Relaxed structures: P63mc BeO(10-10) on R-3 CrI3(0001)

7 cells of BeO(10-10) on 2 of CrI3(0001), with [2-423] along [11-20]; the film is strained by +3.3% and −3.1% in the plane and +0.4% along its normal. The learned potential PET-MAD placed the film on the substrate, for up to three pairs of terminations. DFT then relaxed up to 6 Å on each side of the interface, with the rest of the substrate held and the rest of the film rigid, and the same atoms of each slab alone.

The interface (98 Be, 16 Cr, 48 I and 98 O atoms), relaxed in r2SCAN+rVV10:
260
Lattice="6.8912 0 0 0 11.9359 0 0 0 56" pbc="T T F"
I 2.23 0.103 7.512
I 5.687 1.88 7.512
I 2.42 3.985 7.512
I 5.676 6.071 7.512
I 2.241 7.848 7.512
I 5.865 9.953 7.512
Cr 0 0 9.08
Cr 3.446 1.989 9.069
Cr 3.446 5.968 9.08
Cr 0 7.957 9.069
I 4.65 0.109 10.637
I 1.216 1.886 10.637
I 4.471 3.972 10.637
I 1.204 6.077 10.637
I 4.661 7.854 10.637
I 1.026 9.94 10.637
I 5.865 1.996 14.174
I 2.23 4.082 14.174
I 5.687 5.858 14.174
I 2.42 7.964 14.174
I 5.676 10.05 14.174
I 2.241 11.826 14.174
Cr 0 0 15.731
Cr 0 3.979 15.742
Cr 3.446 5.968 15.731
Cr 3.446 9.947 15.742
I 1.026 1.983 17.299
I 4.65 4.088 17.299
I 1.216 5.865 17.299
I 4.471 7.951 17.299
I 1.204 10.056 17.299
I 4.661 11.833 17.299
I 2.42 0.006 20.836
I 5.676 2.092 20.836
I 2.241 3.869 20.836
I 5.865 5.974 20.836
I 2.23 8.06 20.836
I 5.687 9.837 20.836
Cr 3.446 1.989 22.404
Cr 0 3.979 22.392
Cr 0 7.957 22.404
Cr 3.446 9.947 22.392
I 1.204 2.099 23.961
I 4.661 3.876 23.961
I 1.026 5.962 23.961
I 4.65 8.067 23.961
I 1.216 9.844 23.961
I 4.471 11.929 23.961
I 2.22 0.091 27.502
I 5.691 1.862 27.488
I 2.425 3.994 27.465
I 5.679 6.091 27.497
I 2.236 7.859 27.517
I 5.863 9.942 27.538
Cr 3.44 2.002 29.024
Cr 6.889 0.003 29.086
Cr 3.446 5.961 29.056
Cr 0.004 7.943 29.091
I 4.637 0.151 30.647
I 1.23 1.879 30.598
I 4.454 3.968 30.587
I 1.225 6.051 30.624
I 4.66 7.84 30.675
I 1.02 9.938 30.677
O 0.698 0.952 33.793
O 2.67 2.661 33.778
O 4.637 4.369 33.803
O 6.605 6.069 33.779
O 1.682 7.779 33.781
O 3.652 9.483 33.776
O 5.628 11.18 33.791
Be 4.649 0.376 33.972
Be 6.615 2.079 34
Be 1.694 3.787 33.993
Be 3.66 5.496 34
Be 5.624 7.2 33.964
Be 0.706 8.91 33.973
Be 2.676 10.607 33.989
Be 2.075 1.357 34.421
Be 4.041 3.062 34.428
Be 6.012 4.774 34.431
Be 1.084 6.48 34.422
Be 3.054 8.182 34.419
Be 5.027 9.881 34.419
Be 0.105 11.585 34.431
O 3.189 0.073 34.476
O 5.155 1.776 34.482
O 0.234 3.482 34.482
O 2.2 5.189 34.483
O 4.17 6.896 34.484
O 6.14 8.597 34.474
O 1.22 10.303 34.491
O 6.628 0.077 36.085
Be 5.538 1.332 36.115
O 1.706 1.782 36.081
Be 0.618 3.04 36.118
O 3.673 3.486 36.083
Be 2.586 4.746 36.118
O 5.646 5.194 36.084
Be 4.556 6.454 36.114
O 0.721 6.899 36.08
Be 6.522 8.156 36.108
O 2.691 8.603 36.08
Be 1.601 9.86 36.114
O 4.659 10.307 36.08
Be 3.571 11.565 36.112
Be 1.088 0.506 36.849
Be 3.056 2.211 36.85
Be 5.025 3.918 36.849
Be 0.103 5.625 36.85
Be 2.071 7.33 36.847
Be 4.04 9.034 36.848
Be 6.009 10.736 36.849
O 4.17 0.925 36.862
O 6.139 2.63 36.861
O 1.217 4.336 36.863
O 3.187 6.042 36.862
O 5.156 7.747 36.862
O 0.233 9.45 36.861
O 2.203 11.157 36.862
Be 4.542 0.499 38.415
O 0.725 0.924 38.404
Be 6.51 2.204 38.415
O 2.694 2.629 38.404
Be 1.588 3.909 38.415
O 4.663 4.335 38.404
Be 3.557 5.614 38.415
O 6.632 6.04 38.404
Be 5.526 7.32 38.415
O 1.71 7.745 38.404
Be 0.604 9.025 38.415
O 3.679 9.45 38.404
Be 2.573 10.73 38.415
O 5.648 11.155 38.404
O 3.186 0.072 39.209
Be 2.08 1.352 39.198
O 5.155 1.777 39.209
Be 4.049 3.057 39.198
O 0.233 3.483 39.209
Be 6.018 4.762 39.198
O 2.202 5.188 39.209
Be 1.096 6.467 39.198
O 4.171 6.893 39.209
Be 3.065 8.172 39.198
O 6.14 8.598 39.209
Be 5.034 9.877 39.198
O 1.217 10.303 39.209
Be 0.111 11.582 39.198
O 6.632 0.072 40.742
O 1.71 1.777 40.742
O 3.679 3.482 40.742
O 5.648 5.187 40.742
O 0.725 6.892 40.742
O 2.694 8.597 40.742
O 4.663 10.303 40.742
Be 5.526 1.352 40.753
Be 0.604 3.057 40.753
Be 2.573 4.762 40.753
Be 4.542 6.467 40.753
Be 6.51 8.172 40.753
Be 1.588 9.877 40.753
Be 3.557 11.582 40.753
Be 1.096 0.499 41.535
O 4.171 0.925 41.546
Be 3.065 2.204 41.535
O 6.14 2.63 41.546
Be 5.034 3.909 41.535
O 1.217 4.335 41.546
Be 0.111 5.614 41.535
O 3.186 6.04 41.546
Be 2.08 7.32 41.535
O 5.155 7.745 41.546
Be 4.049 9.025 41.535
O 0.233 9.451 41.546
Be 6.018 10.73 41.535
O 2.202 11.156 41.546
Be 4.542 0.499 43.09
O 0.725 0.924 43.079
Be 6.51 2.204 43.09
O 2.694 2.629 43.079
Be 1.588 3.909 43.09
O 4.663 4.335 43.079
Be 3.557 5.614 43.09
O 6.632 6.04 43.079
Be 5.526 7.32 43.09
O 1.71 7.745 43.079
Be 0.604 9.025 43.09
O 3.679 9.45 43.079
Be 2.573 10.73 43.09
O 5.648 11.155 43.079
O 3.186 0.072 43.884
Be 2.08 1.352 43.873
O 5.155 1.777 43.884
Be 4.049 3.057 43.873
O 0.233 3.483 43.884
Be 6.018 4.762 43.873
O 2.202 5.188 43.884
Be 1.096 6.467 43.873
O 4.171 6.893 43.884
Be 3.065 8.172 43.873
O 6.14 8.598 43.884
Be 5.034 9.877 43.873
O 1.217 10.303 43.884
Be 0.111 11.582 43.873
O 6.629 0.077 45.419
Be 5.516 1.361 45.435
O 1.706 1.782 45.419
Be 0.593 3.066 45.435
O 3.675 3.487 45.419
Be 2.562 4.771 45.435
O 5.644 5.192 45.419
Be 4.531 6.476 45.435
O 0.722 6.897 45.419
Be 6.5 8.181 45.435
O 2.691 8.602 45.419
Be 1.578 9.886 45.435
O 4.66 10.307 45.419
Be 3.547 11.591 45.435
Be 1.107 0.485 46.162
O 4.163 0.933 46.203
Be 3.076 2.19 46.162
O 6.132 2.638 46.203
Be 5.045 3.895 46.162
O 1.21 4.343 46.203
Be 0.122 5.601 46.162
O 3.179 6.048 46.203
Be 2.091 7.306 46.162
O 5.148 7.753 46.203
Be 4.06 9.011 46.162
O 0.226 9.459 46.203
Be 6.029 10.716 46.162
O 2.194 11.164 46.203
O 0.719 0.931 47.789
O 2.688 2.636 47.789
O 4.657 4.341 47.789
O 6.626 6.046 47.789
O 1.704 7.751 47.789
O 3.672 9.456 47.789
O 5.641 11.162 47.789
Be 4.53 0.512 47.855
Be 6.499 2.217 47.855
Be 1.577 3.922 47.855
Be 3.546 5.627 47.855
Be 5.515 7.332 47.855
Be 0.592 9.037 47.855
Be 2.561 10.742 47.855
Be 2.183 1.23 48.27
Be 4.152 2.935 48.27
Be 6.121 4.64 48.27
Be 1.199 6.345 48.27
Be 3.168 8.05 48.27
Be 5.136 9.755 48.27
Be 0.214 11.46 48.27
O 3.159 0.106 48.498
O 5.128 1.811 48.498
O 0.205 3.516 48.498
O 2.174 5.221 48.498
O 4.143 6.926 48.498
O 6.112 8.632 48.498
O 1.19 10.337 48.498

The strained slab of P63mc BeO(10-10) alone (98 Be and 98 O atoms), relaxed in r2SCAN+rVV10:
196
Lattice="6.8912 0 0 0 11.9359 0 0 0 28" pbc="T T F"
O 0.701 0.955 6.638
O 2.67 2.66 6.638
O 4.639 4.365 6.638
O 6.608 6.07 6.638
O 1.686 7.775 6.638
O 3.655 9.48 6.638
O 5.624 11.185 6.638
Be 4.651 0.373 6.854
Be 6.619 2.079 6.854
Be 1.697 3.784 6.854
Be 3.666 5.489 6.854
Be 5.635 7.194 6.854
Be 0.713 8.899 6.854
Be 2.682 10.604 6.854
O 3.189 0.072 7.341
Be 2.074 1.359 7.273
O 5.158 1.777 7.341
Be 4.043 3.064 7.273
O 0.236 3.482 7.341
Be 6.012 4.769 7.273
O 2.205 5.187 7.341
Be 1.089 6.474 7.274
O 4.173 6.892 7.341
Be 3.058 8.18 7.273
O 6.143 8.597 7.34
Be 5.027 9.885 7.273
O 1.22 10.302 7.341
Be 0.105 11.59 7.273
O 6.629 0.078 8.938
O 1.706 1.783 8.938
O 3.675 3.489 8.938
O 5.644 5.194 8.938
O 0.722 6.899 8.938
O 2.691 8.604 8.938
O 4.66 10.309 8.938
Be 5.54 1.336 8.972
Be 0.618 3.041 8.972
Be 2.586 4.746 8.972
Be 4.555 6.451 8.972
Be 6.524 8.156 8.972
Be 1.602 9.861 8.972
Be 3.571 11.567 8.972
Be 1.088 0.508 9.703
O 4.172 0.926 9.719
Be 3.057 2.214 9.703
O 6.141 2.632 9.719
Be 5.026 3.919 9.703
O 1.218 4.337 9.719
Be 0.103 5.624 9.703
O 3.187 6.042 9.719
Be 2.072 7.329 9.703
O 5.156 7.747 9.719
Be 4.041 9.034 9.703
O 0.234 9.452 9.719
Be 6.01 10.739 9.703
O 2.203 11.157 9.719
Be 4.543 0.499 11.27
O 0.727 0.924 11.26
Be 6.512 2.204 11.27
O 2.696 2.63 11.26
Be 1.589 3.909 11.27
O 4.664 4.335 11.26
Be 3.558 5.615 11.27
O 6.633 6.04 11.26
Be 5.527 7.32 11.27
O 1.711 7.745 11.26
Be 0.605 9.025 11.27
O 3.68 9.45 11.26
Be 2.574 10.73 11.27
O 5.649 11.155 11.26
O 3.187 0.072 12.064
Be 2.081 1.352 12.053
O 5.156 1.778 12.064
Be 4.05 3.057 12.053
O 0.234 3.483 12.064
Be 6.019 4.762 12.053
O 2.203 5.188 12.064
Be 1.097 6.467 12.053
O 4.172 6.893 12.064
Be 3.066 8.172 12.053
O 6.141 8.598 12.064
Be 5.035 9.877 12.053
O 1.218 10.303 12.064
Be 0.113 11.582 12.053
O 6.633 0.072 13.597
Be 5.527 1.352 13.608
O 1.711 1.777 13.597
Be 0.605 3.057 13.608
O 3.68 3.482 13.597
Be 2.574 4.762 13.608
O 5.649 5.187 13.597
Be 4.543 6.467 13.608
O 0.727 6.892 13.597
Be 6.512 8.172 13.608
O 2.696 8.598 13.597
Be 1.589 9.877 13.608
O 4.664 10.303 13.597
Be 3.558 11.582 13.608
Be 1.097 0.499 14.39
O 4.172 0.925 14.402
Be 3.066 2.204 14.39
O 6.141 2.63 14.402
Be 5.035 3.909 14.39
O 1.218 4.335 14.402
Be 0.113 5.615 14.39
O 3.187 6.04 14.402
Be 2.081 7.32 14.39
O 5.156 7.746 14.402
Be 4.05 9.025 14.39
O 0.234 9.451 14.402
Be 6.019 10.73 14.39
O 2.203 11.156 14.402
Be 4.543 0.499 15.945
O 0.727 0.924 15.934
Be 6.512 2.204 15.945
O 2.696 2.63 15.934
Be 1.589 3.909 15.945
O 4.664 4.335 15.934
Be 3.558 5.615 15.945
O 6.633 6.04 15.934
Be 5.527 7.32 15.945
O 1.711 7.745 15.934
Be 0.605 9.025 15.945
O 3.68 9.45 15.934
Be 2.574 10.73 15.945
O 5.649 11.155 15.934
O 3.187 0.072 16.739
Be 2.081 1.352 16.728
O 5.156 1.778 16.739
Be 4.05 3.057 16.728
O 0.234 3.483 16.739
Be 6.019 4.762 16.728
O 2.203 5.188 16.739
Be 1.097 6.467 16.728
O 4.172 6.893 16.739
Be 3.066 8.172 16.728
O 6.141 8.598 16.739
Be 5.035 9.877 16.728
O 1.218 10.303 16.739
Be 0.113 11.582 16.728
O 6.63 0.077 18.274
Be 5.517 1.361 18.29
O 1.708 1.782 18.274
Be 0.595 3.066 18.29
O 3.676 3.487 18.274
Be 2.563 4.771 18.29
O 5.645 5.192 18.274
Be 4.532 6.476 18.29
O 0.723 6.897 18.274
Be 6.501 8.181 18.29
O 2.692 8.602 18.274
Be 1.579 9.886 18.29
O 4.661 10.307 18.274
Be 3.548 11.592 18.29
Be 1.108 0.485 19.017
Be 3.077 2.19 19.017
Be 5.046 3.896 19.017
Be 0.124 5.601 19.017
Be 2.092 7.306 19.017
Be 4.061 9.011 19.017
Be 6.03 10.716 19.017
O 4.165 0.933 19.059
O 6.133 2.638 19.059
O 1.211 4.343 19.059
O 3.18 6.048 19.059
O 5.149 7.753 19.059
O 0.227 9.459 19.059
O 2.196 11.164 19.059
O 0.72 0.931 20.644
O 2.689 2.636 20.644
O 4.658 4.341 20.644
O 6.627 6.046 20.644
O 1.705 7.751 20.644
O 3.674 9.457 20.644
O 5.643 11.162 20.644
Be 4.531 0.512 20.71
Be 6.5 2.217 20.71
Be 1.578 3.922 20.71
Be 3.547 5.627 20.71
Be 5.516 7.332 20.71
Be 0.594 9.037 20.71
Be 2.563 10.742 20.71
Be 2.184 1.23 21.125
Be 4.153 2.935 21.125
Be 6.122 4.64 21.125
Be 1.2 6.345 21.125
Be 3.169 8.05 21.125
Be 5.138 9.755 21.125
Be 0.216 11.46 21.125
O 3.16 0.106 21.354
O 5.129 1.811 21.354
O 0.207 3.516 21.354
O 2.175 5.221 21.354
O 4.144 6.926 21.354
O 6.113 8.632 21.354
O 1.191 10.337 21.354
